Relaxed structures from a DFT study of Mg at the Σ5 (210)[001] symmetric tilt grain boundary in fcc Rh

They can include metastable forms and reference structures, such as a clean host or a free molecule. Learned potentials proposed many of the starting structures, and made any amorphous part.

A periodic cell (MgRh149), relaxed in r2SCAN with the first 25 atoms held:
150
Lattice="9.5015 -4.2492 0 0 8.4984 0 0 0 26.248" pbc="T T T"
Rh 6.651 -1.635 1.146
Rh 0.95 2.614 1.146
Rh 4.751 2.614 1.146
Rh 8.551 2.614 1.146
Rh 2.85 6.863 1.146
Rh 8.551 -3.368 1.787
Rh 2.85 0.881 1.787
Rh 6.651 0.881 1.787
Rh 0.95 5.13 1.787
Rh 4.751 5.13 1.787
Rh 8.551 -3.421 24.378
Rh 2.85 0.828 24.378
Rh 6.651 0.828 24.378
Rh 0.95 5.077 24.378
Rh 4.751 5.077 24.378
Rh 6.651 -1.704 25.025
Rh 0.95 2.545 25.025
Rh 4.751 2.545 25.025
Rh 8.551 2.545 25.025
Rh 2.85 6.794 25.025
Rh 0.95 0.021 26.214
Rh 4.751 0.021 26.214
Rh 8.551 0.021 26.214
Rh 2.85 4.27 26.214
Rh 6.651 4.27 26.214
Rh 4.751 -0.815 2.693
Rh 8.552 -0.815 2.692
Rh 2.851 3.431 2.699
Rh 6.651 3.434 2.692
Rh 0.95 7.684 2.694
Rh 6.649 -2.536 3.576
Rh 0.946 1.712 3.576
Rh 4.754 1.712 3.576
Rh 8.552 1.714 3.576
Rh 2.85 5.964 3.579
Rh 2.85 0.033 4.381
Rh 6.651 0.03 4.374
Rh 0.948 4.281 4.378
Rh 4.753 4.281 4.377
Rh 8.55 4.28 4.375
Rh 2.85 2.582 5.232
Rh 4.748 -1.672 5.251
Rh 8.548 -1.672 5.251
Rh 6.653 2.577 5.252
Rh 0.952 6.826 5.251
Rh 0.951 0.884 6.127
Rh 4.751 0.884 6.127
Rh 8.552 0.883 6.122
Rh 2.85 5.131 6.131
Rh 6.651 5.132 6.121
Rh 2.851 -0.797 6.925
Rh 6.656 -0.81 6.906
Rh 0.95 3.441 6.911
Rh 4.75 3.441 6.911
Rh 8.546 3.439 6.906
Rh 8.552 -2.506 7.796
Rh 6.651 1.744 7.796
Rh 2.851 1.755 7.795
Rh 0.954 5.993 7.801
Rh 4.749 5.992 7.8
Rh 0.943 0.037 8.655
Rh 4.759 0.037 8.654
Rh 8.543 0.056 8.659
Rh 2.85 4.264 8.672
Rh 6.66 4.305 8.659
Rh 6.652 -1.638 9.461
Rh 0.946 2.616 9.461
Rh 4.755 2.616 9.461
Rh 8.551 2.611 9.461
Rh 2.851 6.845 9.46
Rh 8.573 -3.365 10.343
Rh 6.629 0.883 10.343
Mg 2.852 0.857 10.403
Rh 0.95 5.138 10.356
Rh 4.751 5.138 10.355
Rh 8.545 -0.817 11.245
Rh 6.659 3.432 11.245
Rh 4.78 -0.815 11.282
Rh 2.851 3.459 11.279
Rh 0.921 7.684 11.28
Rh 6.672 -2.551 11.9
Rh 0.916 1.733 11.915
Rh 4.787 1.735 11.915
Rh 8.532 1.699 11.901
Rh 2.851 6.006 11.907
Rh 2.851 -0.038 13.139
Rh 6.671 -0.009 13.094
Rh 0.944 4.245 13.093
Rh 4.759 4.246 13.092
Rh 8.535 4.239 13.094
Rh 6.651 -2.605 14.275
Rh 0.962 1.624 14.277
Rh 4.737 1.623 14.277
Rh 8.551 1.644 14.275
Rh 2.85 5.873 14.276
Rh 4.761 -0.887 14.912
Rh 8.559 -0.883 14.911
Rh 2.851 3.362 14.905
Rh 6.644 3.366 14.91
Rh 0.942 7.612 14.912
Rh 8.55 -3.433 15.818
Rh 2.85 0.807 15.817
Rh 6.652 0.816 15.818
Rh 0.948 5.064 15.817
Rh 4.753 5.064 15.817
Rh 6.655 -1.712 16.707
Rh 0.951 2.539 16.705
Rh 4.75 2.539 16.705
Rh 8.548 2.537 16.707
Rh 2.85 6.786 16.705
Rh 0.949 -0.028 17.504
Rh 4.753 -0.028 17.504
Rh 8.552 -0.029 17.504
Rh 2.851 4.222 17.501
Rh 6.651 4.22 17.504
Rh 8.552 -2.574 18.374
Rh 2.851 1.675 18.374
Rh 6.65 1.675 18.373
Rh 0.95 5.925 18.373
Rh 4.751 5.925 18.373
Rh 2.85 -0.877 19.252
Rh 6.652 -0.878 19.255
Rh 0.951 3.371 19.251
Rh 4.75 3.371 19.251
Rh 8.551 3.371 19.255
Rh 0.95 0.811 20.038
Rh 4.751 0.811 20.038
Rh 8.552 0.811 20.038
Rh 2.851 5.061 20.037
Rh 6.651 5.061 20.038
Rh 4.751 -1.739 20.921
Rh 8.552 -1.739 20.922
Rh 2.851 2.51 20.923
Rh 6.651 2.51 20.922
Rh 0.951 6.759 20.921
Rh 2.85 -0.036 21.791
Rh 6.651 -0.036 21.791
Rh 0.95 4.213 21.789
Rh 4.751 4.213 21.789
Rh 8.551 4.213 21.79
Rh 6.652 -2.601 22.585
Rh 0.95 1.648 22.586
Rh 4.751 1.648 22.586
Rh 8.552 1.648 22.585
Rh 2.851 5.897 22.584
Rh 4.751 -0.874 23.475
Rh 8.552 -0.874 23.474
Rh 2.851 3.375 23.475
Rh 6.651 3.375 23.474
Rh 0.951 7.624 23.475

A periodic cell (MgRh149), relaxed in r2SCAN with the first 25 atoms held:
150
Lattice="9.5015 -4.2492 0 0 8.4984 0 0 0 26.248" pbc="T T T"
Rh 6.651 -1.635 1.146
Rh 0.95 2.614 1.146
Rh 4.751 2.614 1.146
Rh 8.551 2.614 1.146
Rh 2.85 6.863 1.146
Rh 8.551 -3.368 1.787
Rh 2.85 0.881 1.787
Rh 6.651 0.881 1.787
Rh 0.95 5.13 1.787
Rh 4.751 5.13 1.787
Rh 8.551 -3.421 24.378
Rh 2.85 0.828 24.378
Rh 6.651 0.828 24.378
Rh 0.95 5.077 24.378
Rh 4.751 5.077 24.378
Rh 6.651 -1.704 25.025
Rh 0.95 2.545 25.025
Rh 4.751 2.545 25.025
Rh 8.551 2.545 25.025
Rh 2.85 6.794 25.025
Rh 0.95 0.021 26.214
Rh 4.751 0.021 26.214
Rh 8.551 0.021 26.214
Rh 2.85 4.27 26.214
Rh 6.651 4.27 26.214
Rh 4.751 -0.82 2.692
Rh 8.552 -0.819 2.693
Rh 2.851 3.429 2.692
Rh 6.651 3.43 2.693
Rh 0.95 7.679 2.692
Rh 6.651 -2.543 3.577
Rh 0.95 1.706 3.577
Rh 4.751 1.706 3.577
Rh 8.551 1.707 3.577
Rh 2.85 5.955 3.578
Rh 2.85 0.021 4.377
Rh 6.651 0.022 4.376
Rh 0.95 4.271 4.378
Rh 4.75 4.271 4.378
Rh 8.551 4.271 4.377
Rh 4.75 -1.684 5.246
Rh 8.551 -1.684 5.246
Rh 2.85 2.565 5.245
Rh 6.65 2.565 5.246
Rh 0.95 6.814 5.246
Rh 0.95 0.869 6.125
Rh 4.751 0.869 6.125
Rh 8.552 0.869 6.125
Rh 2.851 5.118 6.125
Rh 6.65 5.118 6.125
Rh 2.85 -0.821 6.912
Rh 6.651 -0.821 6.91
Rh 0.951 3.427 6.913
Rh 4.749 3.428 6.913
Rh 8.55 3.428 6.91
Rh 8.552 -2.52 7.793
Rh 2.851 1.729 7.792
Rh 6.651 1.729 7.793
Rh 0.95 5.979 7.793
Rh 4.751 5.979 7.794
Rh 0.948 0.025 8.661
Rh 4.752 0.025 8.661
Rh 8.551 0.024 8.661
Rh 2.85 4.275 8.664
Rh 6.651 4.273 8.662
Rh 6.655 -1.66 9.457
Rh 0.95 2.591 9.458
Rh 4.751 2.591 9.458
Rh 8.547 2.589 9.456
Rh 2.85 6.839 9.457
Rh 8.55 -3.385 10.349
Rh 2.85 0.856 10.347
Rh 6.651 0.865 10.349
Rh 0.947 5.113 10.347
Rh 4.753 5.113 10.348
Rh 4.76 -0.842 11.251
Rh 8.559 -0.838 11.254
Rh 2.85 3.408 11.257
Rh 6.643 3.411 11.254
Rh 0.941 7.657 11.251
Rh 6.651 -2.55 11.896
Rh 0.965 1.679 11.893
Rh 4.735 1.679 11.892
Rh 8.551 1.699 11.896
Rh 2.85 5.927 11.891
Rh 2.851 -0.035 13.034
Rh 6.669 -0.009 13.082
Rh 0.945 4.244 13.083
Rh 4.757 4.243 13.083
Rh 8.535 4.239 13.082
Rh 6.668 -2.605 14.27
Rh 8.533 1.645 14.27
Rh 0.922 1.68 14.258
Rh 4.778 1.68 14.257
Rh 2.849 5.954 14.264
Rh 4.779 -0.858 14.884
Rh 8.544 -0.862 14.918
Rh 2.85 3.413 14.885
Rh 6.658 3.386 14.918
Rh 0.923 7.641 14.886
Rh 8.573 -3.412 15.82
Mg 2.85 0.805 15.773
Rh 6.627 0.836 15.82
Rh 0.95 5.09 15.81
Rh 4.749 5.09 15.81
Rh 6.652 -1.69 16.702
Rh 0.944 2.566 16.703
Rh 4.756 2.566 16.703
Rh 8.55 2.559 16.702
Rh 2.85 6.795 16.705
Rh 0.941 -0.015 17.512
Rh 4.76 -0.015 17.512
Rh 8.542 0.005 17.506
Rh 2.85 4.212 17.494
Rh 6.66 4.254 17.506
Rh 8.552 -2.558 18.371
Rh 2.85 1.703 18.372
Rh 6.65 1.692 18.37
Rh 0.952 5.94 18.366
Rh 4.748 5.94 18.366
Rh 2.85 -0.852 19.24
Rh 6.656 -0.865 19.259
Rh 0.949 3.386 19.254
Rh 4.751 3.386 19.254
Rh 8.545 3.384 19.259
Rh 0.951 0.827 20.036
Rh 4.751 0.827 20.035
Rh 8.551 0.826 20.041
Rh 2.85 5.074 20.032
Rh 6.651 5.075 20.042
Rh 4.748 -1.727 20.917
Rh 8.549 -1.727 20.916
Rh 2.85 2.527 20.935
Rh 6.653 2.522 20.916
Rh 0.953 6.771 20.916
Rh 2.85 -0.024 21.786
Rh 6.651 -0.027 21.793
Rh 0.948 4.223 21.79
Rh 4.753 4.224 21.79
Rh 8.551 4.222 21.793
Rh 6.65 -2.594 22.587
Rh 0.947 1.654 22.587
Rh 4.755 1.654 22.587
Rh 8.553 1.656 22.587
Rh 2.851 5.906 22.584
Rh 4.751 -0.869 23.474
Rh 8.552 -0.869 23.475
Rh 2.851 3.377 23.468
Rh 6.651 3.38 23.475
Rh 0.95 7.629 23.474

A slab (MgRh149, net moment 6.9 μB), relaxed in r2SCAN with the first 25 atoms held:
150
Lattice="9.5015 -4.2492 0 0 8.4984 0 0 0 37.74" pbc="T T F"
Rh 8.548 -3.457 17.471
Rh 2.847 0.792 17.471
Rh 6.647 0.792 17.471
Rh 0.946 5.041 17.471
Rh 4.747 5.041 17.471
Rh 6.647 -1.758 18.122
Rh 0.947 2.491 18.122
Rh 4.747 2.491 18.122
Rh 8.548 2.491 18.122
Rh 2.847 6.74 18.122
Rh 0.947 0.028 19.313
Rh 4.747 0.028 19.313
Rh 8.548 0.028 19.313
Rh 2.847 4.278 19.313
Rh 6.647 4.278 19.313
Rh 6.647 -1.56 20.485
Rh 0.947 2.688 20.485
Rh 4.747 2.688 20.485
Rh 8.548 2.688 20.485
Rh 2.847 6.938 20.485
Rh 8.548 -3.306 21.118
Rh 2.847 0.943 21.118
Rh 6.647 0.943 21.118
Rh 0.946 5.192 21.118
Rh 4.747 5.192 21.118
Mg 0.945 4.151 6.285
Rh 2.861 -0.076 6.497
Rh 6.654 -0.088 6.503
Rh 4.737 4.162 6.502
Rh 8.531 4.174 6.497
Rh 6.644 -2.635 7.255
Rh 0.945 1.565 7.299
Rh 4.747 1.614 7.255
Rh 8.505 1.629 7.261
Rh 2.886 5.879 7.261
Rh 8.562 -0.954 8.005
Rh 4.758 -0.941 8.031
Rh 2.829 3.296 8.007
Rh 6.633 3.308 8.031
Rh 0.944 7.507 7.997
Rh 8.541 -3.463 8.926
Rh 2.851 0.786 8.927
Rh 6.642 0.774 8.921
Rh 0.946 5.036 8.899
Rh 4.749 5.024 8.921
Rh 6.643 -1.758 9.791
Rh 0.945 2.505 9.765
Rh 4.749 2.491 9.791
Rh 8.551 2.486 9.777
Rh 2.84 6.736 9.777
Rh 0.945 -0.073 10.588
Rh 4.746 -0.069 10.607
Rh 8.552 -0.072 10.586
Rh 2.841 4.177 10.587
Rh 6.646 4.181 10.606
Rh 8.549 -2.622 11.46
Rh 2.843 1.627 11.46
Rh 6.647 1.626 11.452
Rh 0.945 5.878 11.47
Rh 4.745 5.875 11.451
Rh 2.849 -0.93 12.317
Rh 6.648 -0.931 12.323
Rh 0.946 3.321 12.318
Rh 4.746 3.318 12.322
Rh 8.544 3.319 12.317
Rh 0.946 0.763 13.126
Rh 4.747 0.761 13.132
Rh 8.543 0.759 13.126
Rh 2.85 5.009 13.126
Rh 6.646 5.01 13.131
Rh 4.746 -1.782 14.019
Rh 8.547 -1.78 14.018
Rh 2.847 2.469 14.018
Rh 6.648 2.467 14.019
Rh 0.946 6.711 14.003
Rh 2.846 -0.083 14.871
Rh 6.647 -0.082 14.873
Rh 0.947 4.165 14.877
Rh 4.748 4.167 14.873
Rh 8.549 4.166 14.871
Rh 6.647 -2.648 15.672
Rh 0.946 1.6 15.672
Rh 4.746 1.601 15.672
Rh 8.548 1.601 15.671
Rh 2.846 5.851 15.67
Rh 4.747 -0.913 16.568
Rh 8.548 -0.912 16.569
Rh 2.847 3.337 16.568
Rh 6.649 3.336 16.568
Rh 0.947 7.583 16.56
Rh 4.747 -0.757 22.038
Rh 8.548 -0.757 22.038
Rh 2.847 3.492 22.038
Rh 6.648 3.492 22.038
Rh 0.947 7.742 22.038
Rh 6.648 -2.474 22.91
Rh 0.947 1.776 22.91
Rh 4.747 1.776 22.91
Rh 8.548 1.775 22.91
Rh 2.847 6.025 22.91
Rh 2.847 0.09 23.712
Rh 6.648 0.09 23.712
Rh 0.947 4.339 23.712
Rh 4.748 4.339 23.712
Rh 8.548 4.339 23.712
Rh 4.747 -1.618 24.595
Rh 8.547 -1.618 24.595
Rh 2.846 2.631 24.595
Rh 6.647 2.631 24.595
Rh 0.946 6.881 24.595
Rh 0.947 0.937 25.454
Rh 4.747 0.937 25.454
Rh 8.548 0.937 25.454
Rh 2.847 5.186 25.454
Rh 6.648 5.186 25.454
Rh 2.846 -0.752 26.27
Rh 6.647 -0.752 26.271
Rh 0.946 3.497 26.271
Rh 4.746 3.497 26.271
Rh 8.547 3.497 26.27
Rh 8.547 -2.447 27.141
Rh 2.846 1.802 27.141
Rh 6.647 1.802 27.141
Rh 0.946 6.051 27.142
Rh 4.747 6.051 27.141
Rh 0.945 0.113 27.977
Rh 4.746 0.113 27.977
Rh 8.547 0.113 27.977
Rh 2.846 4.362 27.977
Rh 6.646 4.362 27.977
Rh 6.646 -1.593 28.814
Rh 0.946 2.657 28.814
Rh 4.746 2.657 28.814
Rh 8.547 2.657 28.814
Rh 2.846 6.906 28.814
Rh 8.546 -3.331 29.726
Rh 2.845 0.918 29.726
Rh 6.646 0.918 29.726
Rh 0.945 5.167 29.726
Rh 4.745 5.167 29.726
Rh 4.746 -0.764 30.489
Rh 8.547 -0.764 30.489
Rh 2.846 3.486 30.489
Rh 6.646 3.486 30.489
Rh 0.946 7.735 30.489
Rh 6.647 -2.457 31.247
Rh 0.946 1.792 31.247
Rh 4.747 1.792 31.247
Rh 8.547 1.792 31.247
Rh 2.846 6.041 31.247

A slab (MgRh150, net moment 5.7 μB), relaxed in r2SCAN with the first 25 atoms held:
151
Lattice="9.5015 -4.2492 0 0 8.4984 0 0 0 37.74" pbc="T T F"
Rh 8.548 -3.457 17.471
Rh 2.847 0.792 17.471
Rh 6.647 0.792 17.471
Rh 0.946 5.041 17.471
Rh 4.747 5.041 17.471
Rh 6.647 -1.758 18.122
Rh 0.947 2.491 18.122
Rh 4.747 2.491 18.122
Rh 8.548 2.491 18.122
Rh 2.847 6.74 18.122
Rh 0.947 0.028 19.313
Rh 4.747 0.028 19.313
Rh 8.548 0.028 19.313
Rh 2.847 4.278 19.313
Rh 6.647 4.278 19.313
Rh 6.647 -1.56 20.485
Rh 0.947 2.688 20.485
Rh 4.747 2.688 20.485
Rh 8.548 2.688 20.485
Rh 2.847 6.938 20.485
Rh 8.548 -3.306 21.118
Rh 2.847 0.943 21.118
Rh 6.647 0.943 21.118
Rh 0.946 5.192 21.118
Rh 4.747 5.192 21.118
Mg 0.945 6.663 5.5
Rh 2.847 -0.062 6.472
Rh 6.63 -0.083 6.49
Rh 0.944 4.137 6.485
Rh 4.76 4.167 6.49
Rh 8.543 4.186 6.472
Rh 8.529 1.606 7.24
Rh 2.862 5.855 7.24
Rh 6.64 -2.631 7.258
Rh 0.945 1.607 7.26
Rh 4.751 1.618 7.258
Rh 8.538 -0.952 8.005
Rh 4.736 -0.948 8.011
Rh 2.852 3.297 8.005
Rh 6.654 3.301 8.011
Rh 0.944 7.569 8.049
Rh 8.543 -3.462 8.929
Rh 2.849 0.787 8.93
Rh 6.64 0.783 8.926
Rh 0.945 5.033 8.906
Rh 4.751 5.032 8.925
Rh 6.644 -1.753 9.779
Rh 0.945 2.495 9.765
Rh 4.747 2.497 9.779
Rh 8.546 2.494 9.776
Rh 2.845 6.743 9.777
Rh 0.945 -0.068 10.604
Rh 4.74 -0.072 10.598
Rh 8.547 -0.068 10.591
Rh 2.845 4.181 10.591
Rh 6.652 4.177 10.598
Rh 8.549 -2.619 11.461
Rh 2.843 1.63 11.461
Rh 6.644 1.623 11.458
Rh 0.945 5.873 11.452
Rh 4.748 5.872 11.457
Rh 2.846 -0.931 12.323
Rh 6.646 -0.931 12.317
Rh 0.946 3.321 12.318
Rh 4.747 3.318 12.317
Rh 8.548 3.318 12.323
Rh 0.946 0.761 13.131
Rh 4.746 0.761 13.128
Rh 8.547 0.761 13.125
Rh 2.846 5.01 13.125
Rh 6.647 5.01 13.128
Rh 4.747 -1.782 14.018
Rh 8.549 -1.781 14.014
Rh 2.845 2.468 14.014
Rh 6.646 2.468 14.018
Rh 0.946 6.716 14.018
Rh 2.847 -0.083 14.872
Rh 6.648 -0.083 14.872
Rh 0.947 4.168 14.874
Rh 4.747 4.167 14.872
Rh 8.549 4.166 14.872
Rh 6.648 -2.648 15.671
Rh 0.946 1.603 15.673
Rh 4.746 1.602 15.671
Rh 8.546 1.601 15.671
Rh 2.847 5.85 15.67
Rh 4.748 -0.913 16.568
Rh 8.547 -0.912 16.567
Rh 2.848 3.337 16.567
Rh 6.647 3.337 16.568
Rh 0.947 7.586 16.569
Rh 4.747 -0.757 22.038
Rh 8.548 -0.757 22.037
Rh 2.847 3.493 22.038
Rh 6.648 3.492 22.038
Rh 0.947 7.742 22.038
Rh 6.648 -2.474 22.91
Rh 0.947 1.775 22.91
Rh 4.747 1.776 22.91
Rh 8.548 1.775 22.91
Rh 2.847 6.025 22.91
Rh 2.847 0.09 23.712
Rh 6.648 0.09 23.712
Rh 0.947 4.339 23.712
Rh 4.747 4.339 23.712
Rh 8.548 4.339 23.712
Rh 4.747 -1.618 24.595
Rh 8.547 -1.618 24.595
Rh 2.846 2.631 24.595
Rh 6.647 2.631 24.595
Rh 0.946 6.881 24.595
Rh 0.947 0.937 25.454
Rh 4.747 0.937 25.454
Rh 8.548 0.937 25.454
Rh 2.847 5.186 25.454
Rh 6.648 5.186 25.454
Rh 2.846 -0.752 26.27
Rh 6.647 -0.752 26.27
Rh 0.946 3.497 26.27
Rh 4.746 3.498 26.27
Rh 8.547 3.497 26.27
Rh 8.547 -2.447 27.141
Rh 2.846 1.802 27.141
Rh 6.647 1.802 27.141
Rh 0.946 6.051 27.141
Rh 4.747 6.051 27.141
Rh 0.945 0.113 27.977
Rh 4.746 0.113 27.977
Rh 8.547 0.113 27.977
Rh 2.846 4.362 27.977
Rh 6.646 4.362 27.977
Rh 6.646 -1.593 28.813
Rh 0.946 2.657 28.813
Rh 4.746 2.657 28.813
Rh 8.547 2.657 28.813
Rh 2.846 6.906 28.813
Rh 8.546 -3.331 29.726
Rh 2.845 0.918 29.726
Rh 6.646 0.918 29.726
Rh 0.945 5.167 29.726
Rh 4.745 5.167 29.726
Rh 4.746 -0.764 30.488
Rh 8.547 -0.764 30.488
Rh 2.846 3.486 30.488
Rh 6.646 3.486 30.488
Rh 0.946 7.735 30.489
Rh 6.647 -2.457 31.247
Rh 0.946 1.792 31.247
Rh 4.747 1.792 31.247
Rh 8.547 1.792 31.247
Rh 2.846 6.041 31.247

A slab (MgRh149, net moment 5.4 μB), relaxed in r2SCAN with the first 25 atoms held:
150
Lattice="9.5015 -4.2492 0 0 8.4984 0 0 0 37.74" pbc="T T F"
Rh 8.548 -3.457 17.471
Rh 2.847 0.792 17.471
Rh 6.647 0.792 17.471
Rh 0.946 5.041 17.471
Rh 4.747 5.041 17.471
Rh 6.647 -1.758 18.122
Rh 0.947 2.491 18.122
Rh 4.747 2.491 18.122
Rh 8.548 2.491 18.122
Rh 2.847 6.74 18.122
Rh 0.947 0.028 19.313
Rh 4.747 0.028 19.313
Rh 8.548 0.028 19.313
Rh 2.847 4.278 19.313
Rh 6.647 4.278 19.313
Rh 6.647 -1.56 20.485
Rh 0.947 2.688 20.485
Rh 4.747 2.688 20.485
Rh 8.548 2.688 20.485
Rh 2.847 6.938 20.485
Rh 8.548 -3.306 21.118
Rh 2.847 0.943 21.118
Rh 6.647 0.943 21.118
Rh 0.946 5.192 21.118
Rh 4.747 5.192 21.118
Rh 2.856 -0.075 6.507
Rh 6.65 -0.088 6.519
Rh 4.742 4.161 6.519
Rh 8.537 4.175 6.506
Rh 6.656 -2.63 7.259
Rh 0.946 1.578 7.303
Rh 4.735 1.619 7.258
Rh 8.512 1.619 7.286
Rh 2.88 5.869 7.285
Rh 4.748 -0.955 8.027
Rh 8.583 -0.935 8.013
Rh 2.807 3.314 8.014
Rh 6.642 3.295 8.027
Rh 0.944 7.522 8.015
Rh 8.548 -3.461 8.93
Rh 2.844 0.788 8.931
Rh 6.633 0.773 8.929
Rh 0.945 5.027 8.873
Rh 4.757 5.023 8.93
Rh 6.649 -1.754 9.783
Rh 0.945 2.506 9.769
Rh 4.742 2.495 9.783
Rh 8.552 2.487 9.776
Rh 2.839 6.736 9.776
Rh 0.945 -0.071 10.603
Rh 4.744 -0.068 10.605
Rh 8.553 -0.069 10.585
Rh 2.839 4.18 10.585
Rh 6.648 4.182 10.604
Rh 8.549 -2.622 11.462
Rh 2.843 1.628 11.462
Rh 6.639 1.629 11.451
Rh 0.945 5.875 11.464
Rh 4.753 5.879 11.451
Rh 2.85 -0.933 12.313
Rh 6.649 -0.929 12.322
Rh 0.946 3.323 12.318
Rh 4.745 3.321 12.322
Rh 8.543 3.316 12.313
Rh 0.946 0.763 13.129
Rh 4.745 0.761 13.132
Rh 8.542 0.76 13.122
Rh 2.851 5.009 13.123
Rh 6.648 5.01 13.132
Rh 4.747 -1.782 14.018
Rh 8.547 -1.779 14.019
Rh 2.846 2.47 14.019
Rh 6.647 2.467 14.018
Rh 0.946 6.711 14
Rh 2.847 -0.082 14.873
Rh 6.648 -0.081 14.873
Rh 0.947 4.166 14.877
Rh 4.747 4.168 14.873
Rh 8.548 4.167 14.873
Rh 6.647 -2.648 15.672
Rh 0.946 1.599 15.671
Rh 4.746 1.602 15.672
Rh 8.547 1.603 15.67
Rh 2.846 5.852 15.67
Rh 4.747 -0.914 16.567
Rh 8.548 -0.912 16.568
Rh 2.847 3.338 16.567
Rh 6.648 3.336 16.567
Rh 0.947 7.582 16.558
Rh 4.746 -0.756 22.037
Rh 8.548 -0.758 22.038
Rh 2.848 3.491 22.038
Rh 6.649 3.492 22.037
Rh 0.947 7.744 22.034
Rh 6.648 -2.475 22.91
Rh 0.946 1.776 22.909
Rh 4.747 1.775 22.91
Rh 8.548 1.774 22.91
Rh 2.847 6.023 22.91
Rh 2.845 0.089 23.716
Rh 6.647 0.089 23.712
Rh 0.947 4.338 23.713
Rh 4.749 4.338 23.712
Rh 8.55 4.338 23.716
Rh 4.747 -1.618 24.593
Rh 8.547 -1.618 24.596
Rh 2.846 2.631 24.596
Rh 6.647 2.632 24.593
Rh 0.946 6.881 24.591
Rh 8.549 0.936 25.448
Rh 2.847 5.185 25.448
Rh 0.947 0.939 25.453
Rh 4.749 0.937 25.454
Rh 6.646 5.186 25.454
Rh 6.645 -0.755 26.272
Rh 2.844 -0.748 26.268
Rh 0.946 3.495 26.278
Rh 4.748 3.494 26.272
Rh 8.549 3.501 26.268
Rh 8.547 -2.445 27.145
Rh 2.846 1.804 27.145
Rh 6.653 1.8 27.139
Rh 4.74 6.05 27.139
Rh 0.946 6.054 27.133
Rh 0.945 0.113 27.987
Rh 4.748 0.114 27.974
Rh 8.547 0.112 27.976
Rh 2.845 4.361 27.976
Rh 6.644 4.363 27.974
Rh 6.641 -1.595 28.812
Rh 0.945 2.654 28.83
Rh 4.752 2.654 28.812
Rh 8.543 2.659 28.807
Rh 2.85 6.908 28.807
Rh 8.538 -3.33 29.733
Rh 2.852 0.919 29.733
Rh 6.655 0.923 29.727
Rh 0.945 5.19 29.69
Rh 4.735 5.173 29.728
Rh 4.752 -0.759 30.488
Rh 8.529 -0.774 30.506
Rh 2.863 3.475 30.506
Rh 6.64 3.489 30.487
Rh 0.946 7.726 30.486
Rh 6.632 -2.465 31.251
Rh 0.945 1.754 31.255
Rh 4.76 1.784 31.251
Rh 8.546 1.805 31.268
Rh 2.846 6.054 31.268
Mg 0.946 4.284 32.242
